Relaxed surfaces of ZrTe2 (P-3m1)

Miller indices refer to the conventional cell with roughly a = 4.0 Å, c = 7.0 Å. A slab's termination, or an adsorbate's site, needn't be the most stable one. Unless it was free, the lattice is the bulk crystal's, which may come from another functional.

A (10-10) slab (6 Te and 3 Zr atoms), relaxed in RPBE:
9
Lattice="4.0043 0 0 0 6.8133 0 0 0 24.2476" pbc="T T F"
Te 0 5.64 6.984
Zr 2.002 6.633 8.705
Te 0 1.723 9.757
Te 2.002 4.967 10.979
Zr 0 0 12.124
Te 2.002 1.846 13.269
Te 0 5.09 14.491
Zr 2.002 0.18 15.543
Te 0 1.173 17.264

A (10-10) slab with OH added as an adsorbate (1 H, 1 O, 12 Te and 6 Zr atoms), relaxed in RPBE with the first 12 atoms held:
20
Lattice="4.0043 6.8133 0 -4.0043 6.8133 0 0 0 24.2476" pbc="T T F"
Te 0 5.64 5.734
Te 0 12.454 5.734
Zr -2.002 6.633 7.455
Zr 2.002 6.633 7.455
Te 0 1.723 8.507
Te 0 8.536 8.507
Te -2.002 4.967 9.729
Te 2.002 4.967 9.729
Zr 0 0 10.874
Zr 0 6.813 10.874
Te -2.002 8.659 12.019
Te 2.002 8.659 12.019
Te 0.081 5.083 13.212
Te -0.082 11.896 13.212
Zr 2.002 7.038 14.311
Zr -2.003 6.705 14.649
Te -0.055 1.588 15.79
Te 0.054 8.398 15.795
O -2.007 5.363 16.008
H -2.012 4.46 16.355

A (10-10) slab with OH added as an adsorbate (1 H, 1 O, 12 Te and 6 Zr atoms), relaxed in RPBE with the first 12 atoms held:
20
Lattice="4.0043 6.8133 0 -4.0043 6.8133 0 0 0 24.2476" pbc="T T F"
Te 0 5.64 5.734
Te 0 12.454 5.734
Zr -2.002 6.633 7.455
Zr 2.002 6.633 7.455
Te 0 1.723 8.507
Te 0 8.536 8.507
Te -2.002 4.967 9.729
Te 2.002 4.967 9.729
Zr 0 0 10.874
Zr 0 6.813 10.874
Te -2.002 8.659 12.019
Te 2.002 8.659 12.019
Te 0.061 4.977 13.218
Te -0.006 11.95 13.351
Zr -1.88 6.921 14.112
Zr 1.862 6.97 14.367
O -0.104 7.61 15.165
Te 0.147 1.762 15.615
H -0.097 8.128 15.988
Te 2.796 6.628 17.08

A (10-10) slab (12 Te and 6 Zr atoms), relaxed in RPBE with the first 12 atoms held:
18
Lattice="4.0043 6.8133 0 -4.0043 6.8133 0 0 0 24.2476" pbc="T T F"
Te 0 5.64 5.734
Te 0 12.454 5.734
Zr -2.002 6.633 7.455
Zr 2.002 6.633 7.455
Te 0 1.723 8.507
Te 0 8.536 8.507
Te -2.002 4.967 9.729
Te 2.002 4.967 9.729
Zr 0 0 10.874
Zr 0 6.813 10.874
Te -2.002 8.659 12.019
Te 2.002 8.659 12.019
Te -0.001 5.094 13.19
Te -0.001 11.895 13.297
Zr -2.024 6.99 14.296
Zr 2.022 6.989 14.296
Te -0.001 1.456 15.836
Te -0.002 7.658 16.156
